Relaxed structures from a DFT study of Si2H6 adsorbed on bare Pt(111)

They can include metastable forms and reference structures, such as a clean host or a free molecule. Learned potentials proposed many of the starting structures, and made any amorphous part.

A slab (H6Pt64Si2), relaxed in r2SCAN+rVV10 with the first 32 atoms held:
72
Lattice="11.1024 0 0 -5.5512 9.615 0 0 0 28" pbc="T T F"
Pt 0 1.603 5
Pt 2.776 1.603 5
Pt 5.551 1.603 5
Pt 8.327 1.603 5
Pt -1.388 4.006 5
Pt 1.388 4.006 5
Pt 4.163 4.006 5
Pt 6.939 4.006 5
Pt -2.776 6.41 5
Pt 0 6.41 5
Pt 2.776 6.41 5
Pt 5.551 6.41 5
Pt -4.163 8.814 5
Pt -1.388 8.814 5
Pt 1.388 8.814 5
Pt 4.163 8.814 5
Pt 1.388 0.801 7.266
Pt 4.163 0.801 7.266
Pt 6.939 0.801 7.266
Pt 9.715 0.801 7.266
Pt 0 3.205 7.266
Pt 2.776 3.205 7.266
Pt 5.551 3.205 7.266
Pt 8.327 3.205 7.266
Pt -1.388 5.609 7.266
Pt 1.388 5.609 7.266
Pt 4.163 5.609 7.266
Pt 6.939 5.609 7.266
Pt -2.776 8.012 7.266
Pt 0 8.012 7.266
Pt 2.776 8.012 7.266
Pt 5.551 8.012 7.266
Pt 0.015 0.006 9.483
Pt 5.565 0.005 9.502
Pt 8.327 0.039 9.516
Pt 1.385 2.424 9.504
Pt 4.175 2.416 9.481
Pt -0.021 4.8 9.536
Pt 2.764 4.815 9.52
Pt -1.411 7.198 9.53
Pt 1.415 7.234 9.509
Pt 4.192 7.192 9.511
Pt -2.771 9.613 9.495
Pt 9.69 2.423 9.566
Pt 6.961 2.451 9.569
Pt -2.758 4.822 9.64
Pt 5.592 4.805 9.568
Pt 6.947 7.175 9.591
Pt 0.08 6.478 11.747
Pt 4.2 8.844 11.738
Pt 0.059 1.589 11.769
Pt 2.79 1.617 11.783
Pt 5.504 1.612 11.766
Pt 4.131 3.977 11.767
Pt -4.137 8.875 11.784
Pt -1.348 8.89 11.783
Pt 8.359 1.495 11.94
Pt 1.446 4.021 11.873
Pt 2.744 6.431 11.868
Pt 5.453 6.5 11.924
Pt 1.382 8.802 11.876
Pt 6.888 3.969 12.034
Pt -1.273 4.064 11.996
Pt -2.639 6.545 12.045
H 7.608 0.307 12.997
H 0.144 4.055 13.022
H 4.061 6.443 12.989
H -2.041 6.988 13.42
Si 8.439 3.102 13.516
Si 6.871 5.751 13.493
H 8.478 3.066 15.001
H 6.88 5.804 14.976

A slab (H6Pt64Si2), relaxed in r2SCAN+rVV10 with the first 32 atoms held:
72
Lattice="11.1024 0 0 -5.5512 9.615 0 0 0 28" pbc="T T F"
Pt 0 1.603 5
Pt 2.776 1.603 5
Pt 5.551 1.603 5
Pt 8.327 1.603 5
Pt -1.388 4.006 5
Pt 1.388 4.006 5
Pt 4.163 4.006 5
Pt 6.939 4.006 5
Pt -2.776 6.41 5
Pt 0 6.41 5
Pt 2.776 6.41 5
Pt 5.551 6.41 5
Pt -4.163 8.814 5
Pt -1.388 8.814 5
Pt 1.388 8.814 5
Pt 4.163 8.814 5
Pt 1.388 0.801 7.266
Pt 4.163 0.801 7.266
Pt 6.939 0.801 7.266
Pt 9.715 0.801 7.266
Pt 0 3.205 7.266
Pt 2.776 3.205 7.266
Pt 5.551 3.205 7.266
Pt 8.327 3.205 7.266
Pt -1.388 5.609 7.266
Pt 1.388 5.609 7.266
Pt 4.163 5.609 7.266
Pt 6.939 5.609 7.266
Pt -2.776 8.012 7.266
Pt 0 8.012 7.266
Pt 2.776 8.012 7.266
Pt 5.551 8.012 7.266
Pt -1.375 2.41 9.475
Pt 1.422 2.409 9.506
Pt 6.928 2.378 9.519
Pt -2.757 4.831 9.495
Pt 0.038 4.827 9.518
Pt 2.801 4.797 9.521
Pt 5.547 4.796 9.518
Pt -4.128 7.224 9.541
Pt 1.395 7.229 9.508
Pt 4.19 7.224 9.507
Pt -5.506 9.606 9.535
Pt 2.794 9.603 9.519
Pt 5.525 0.01 9.61
Pt 4.19 2.382 9.582
Pt -1.369 7.251 9.571
Pt -2.767 9.605 9.596
Pt 8.434 1.633 11.777
Pt -0.001 1.673 11.764
Pt 2.69 1.673 11.85
Pt -1.324 4.008 11.787
Pt 7.01 4.037 11.762
Pt 0.076 6.37 11.832
Pt 2.841 6.443 11.772
Pt 5.584 6.389 11.773
Pt 1.49 8.822 11.821
Pt 1.408 4.036 11.877
Pt 4.209 4.056 11.895
Pt -2.723 6.283 11.859
Pt 4.17 8.845 11.861
Pt 5.744 1.702 12.008
Pt -4.226 8.864 12.007
Pt -1.351 8.814 12.102
H 0.223 7.931 12.759
H 2.804 4.249 12.914
H 5.447 8.865 13.024
H 6.441 1.981 13.38
Si 4.116 1.075 13.474
Si -2.901 7.785 13.51
H 4.104 1.174 14.954
H -2.969 7.713 14.992

A slab (H6Pt64Si2), relaxed in rev-vdW-DF2 with the first 32 atoms held:
72
Lattice="11.1835 0 0 -5.5917 9.6852 0 0 0 28.2044" pbc="T T F"
Pt 0 1.615 5.037
Pt 2.796 1.615 5.037
Pt 5.591 1.615 5.037
Pt 8.388 1.615 5.037
Pt -1.398 4.035 5.037
Pt 1.398 4.035 5.037
Pt 4.193 4.035 5.037
Pt 6.99 4.035 5.037
Pt -2.796 6.457 5.037
Pt 0 6.457 5.037
Pt 2.796 6.457 5.037
Pt 5.592 6.457 5.037
Pt -4.193 8.878 5.037
Pt -1.398 8.878 5.037
Pt 1.398 8.878 5.037
Pt 4.193 8.878 5.037
Pt 1.398 0.807 7.319
Pt 4.193 0.807 7.319
Pt 6.99 0.807 7.319
Pt 9.786 0.807 7.319
Pt 0 3.228 7.319
Pt 2.796 3.228 7.319
Pt 5.592 3.228 7.319
Pt 8.388 3.228 7.319
Pt -1.398 5.65 7.319
Pt 1.398 5.65 7.319
Pt 4.193 5.65 7.319
Pt 6.99 5.65 7.319
Pt -2.796 8.07 7.319
Pt 0 8.07 7.319
Pt 2.796 8.07 7.319
Pt 5.592 8.07 7.319
Pt 0.006 0.022 9.608
Pt 5.575 0 9.597
Pt -1.379 2.429 9.649
Pt 1.38 2.426 9.611
Pt 4.194 2.423 9.578
Pt 6.993 2.435 9.597
Pt -2.789 4.834 9.636
Pt -0.017 4.838 9.633
Pt 2.785 4.826 9.582
Pt 5.603 4.837 9.588
Pt -4.188 7.278 9.605
Pt -1.412 7.254 9.614
Pt 1.382 7.259 9.577
Pt 4.192 7.263 9.552
Pt -2.798 9.675 9.603
Pt 2.78 9.684 9.564
Pt 2.811 1.632 11.848
Pt 8.353 1.549 11.861
Pt 5.573 1.58 11.918
Pt 4.159 4.062 11.918
Pt 0.042 6.456 11.91
Pt 2.817 6.458 11.871
Pt 5.531 6.474 11.858
Pt 4.142 8.837 11.864
Pt 1.422 8.889 11.917
Pt 6.919 4.001 11.988
Pt 1.494 4.096 11.966
Pt -2.828 6.508 11.972
Pt -4.247 8.87 11.983
Pt -1.398 8.932 11.964
Pt -0.035 1.521 12.074
Pt -1.407 4.02 12.079
H 0.035 8.058 12.83
H 5.517 3.177 12.877
H -2.802 8.127 12.902
H 0.664 0.303 13.143
Si 0.165 3.232 13.591
Si 8.265 4.905 13.595
H 0.202 3.235 15.086
H 8.229 4.931 15.091

A slab (H6Pt64Si2), relaxed in vdW-DF2 with the first 32 atoms held:
72
Lattice="11.6431 0 0 -5.8215 10.0832 0 0 0 29.3636" pbc="T T F"
Pt 0 1.681 5.243
Pt 2.911 1.681 5.243
Pt 5.821 1.681 5.243
Pt 8.732 1.681 5.243
Pt -1.456 4.201 5.243
Pt 1.456 4.201 5.243
Pt 4.366 4.201 5.243
Pt 7.277 4.201 5.243
Pt -2.911 6.722 5.243
Pt 0 6.722 5.243
Pt 2.911 6.722 5.243
Pt 5.821 6.722 5.243
Pt -4.366 9.243 5.243
Pt -1.456 9.243 5.243
Pt 1.456 9.243 5.243
Pt 4.366 9.243 5.243
Pt 1.456 0.84 7.62
Pt 4.366 0.84 7.62
Pt 7.277 0.84 7.62
Pt 10.188 0.84 7.62
Pt 0 3.361 7.62
Pt 2.911 3.361 7.62
Pt 5.821 3.361 7.62
Pt 8.732 3.361 7.62
Pt -1.456 5.882 7.62
Pt 1.456 5.882 7.62
Pt 4.366 5.882 7.62
Pt 7.277 5.882 7.62
Pt -2.911 8.402 7.62
Pt 0 8.402 7.62
Pt 2.911 8.402 7.62
Pt 5.821 8.402 7.62
Pt 8.718 0.005 9.939
Pt 4.37 7.555 9.926
Pt 0.014 0.037 10.011
Pt 5.803 0.014 10.003
Pt 1.43 2.532 10.013
Pt 4.381 2.517 9.956
Pt 7.296 2.55 10.008
Pt -0.032 5.026 10.046
Pt 2.876 5.021 9.957
Pt 5.871 5.032 9.98
Pt -1.477 7.543 10.016
Pt -4.346 7.582 10.007
Pt 1.424 7.559 9.96
Pt -2.917 10.072 9.998
Pt -1.42 2.538 10.075
Pt -2.893 5.021 10.063
Pt 8.729 1.591 12.332
Pt 2.963 1.734 12.317
Pt 4.335 4.254 12.326
Pt 5.742 6.732 12.338
Pt 4.311 9.19 12.337
Pt 0.054 6.705 12.394
Pt 2.936 6.729 12.36
Pt 1.498 9.255 12.412
Pt 5.816 1.65 12.471
Pt 1.589 4.283 12.522
Pt -2.96 6.759 12.496
Pt -4.44 9.213 12.512
Pt -1.458 9.33 12.46
Pt 7.157 4.161 12.632
Pt -0.023 1.555 12.667
Pt -1.464 4.176 12.692
H 0.043 8.37 13.214
H -2.878 8.46 13.326
H 6.385 2.871 13.601
H 0.768 0.308 13.666
Si 0.21 3.356 14.12
Si 8.614 5.14 14.147
H 0.289 3.372 15.605
H 8.589 5.209 15.632

A slab (H6Pt64Si2), relaxed in RPBE with the first 32 atoms held:
72
Lattice="11.2922 0 0 -5.6461 9.7794 0 0 0 28.4788" pbc="T T F"
Pt 0 1.63 5.085
Pt 2.824 1.63 5.085
Pt 5.646 1.63 5.085
Pt 8.469 1.63 5.085
Pt -1.412 4.074 5.085
Pt 1.412 4.074 5.085
Pt 4.234 4.074 5.085
Pt 7.058 4.074 5.085
Pt -2.824 6.52 5.085
Pt 0 6.52 5.085
Pt 2.823 6.52 5.085
Pt 5.646 6.52 5.085
Pt -4.234 8.965 5.085
Pt -1.412 8.965 5.085
Pt 1.412 8.965 5.085
Pt 4.234 8.965 5.085
Pt 1.412 0.815 7.39
Pt 4.234 0.815 7.39
Pt 7.058 0.815 7.39
Pt 9.881 0.815 7.39
Pt 0 3.26 7.39
Pt 2.823 3.26 7.39
Pt 5.646 3.26 7.39
Pt 8.469 3.26 7.39
Pt -1.412 5.705 7.39
Pt 1.412 5.705 7.39
Pt 4.234 5.705 7.39
Pt 7.058 5.705 7.39
Pt -2.824 8.149 7.39
Pt 0 8.149 7.39
Pt 2.823 8.149 7.39
Pt 5.646 8.149 7.39
Pt 4.234 7.334 9.64
Pt 0.008 0.025 9.701
Pt 5.628 0.002 9.688
Pt 8.453 0 9.652
Pt 4.233 2.446 9.668
Pt -1.39 2.455 9.747
Pt 1.392 2.451 9.704
Pt 7.064 2.462 9.689
Pt -2.814 4.881 9.733
Pt -0.018 4.883 9.729
Pt 2.81 4.87 9.674
Pt 5.661 4.884 9.679
Pt -4.225 7.349 9.699
Pt -1.428 7.321 9.707
Pt 1.394 7.329 9.665
Pt -2.824 9.769 9.695
Pt 2.841 1.65 11.962
Pt 5.627 1.598 12.034
Pt 8.433 1.559 11.971
Pt 4.201 4.102 12.032
Pt 0.05 6.523 12.025
Pt 2.847 6.519 11.982
Pt 5.581 6.54 11.967
Pt 4.181 8.922 11.974
Pt 1.435 8.977 12.032
Pt 6.986 4.041 12.123
Pt 1.513 4.139 12.095
Pt -2.858 6.573 12.107
Pt -4.288 8.956 12.105
Pt -1.411 9.019 12.086
Pt -0.036 1.532 12.211
Pt -1.419 4.06 12.222
H 0.03 8.147 12.917
H 5.571 3.21 12.971
H -2.828 8.202 13.001
H 0.687 0.312 13.253
Si 0.173 3.263 13.719
Si 8.346 4.953 13.727
H 0.224 3.262 15.217
H 8.3 4.985 15.226
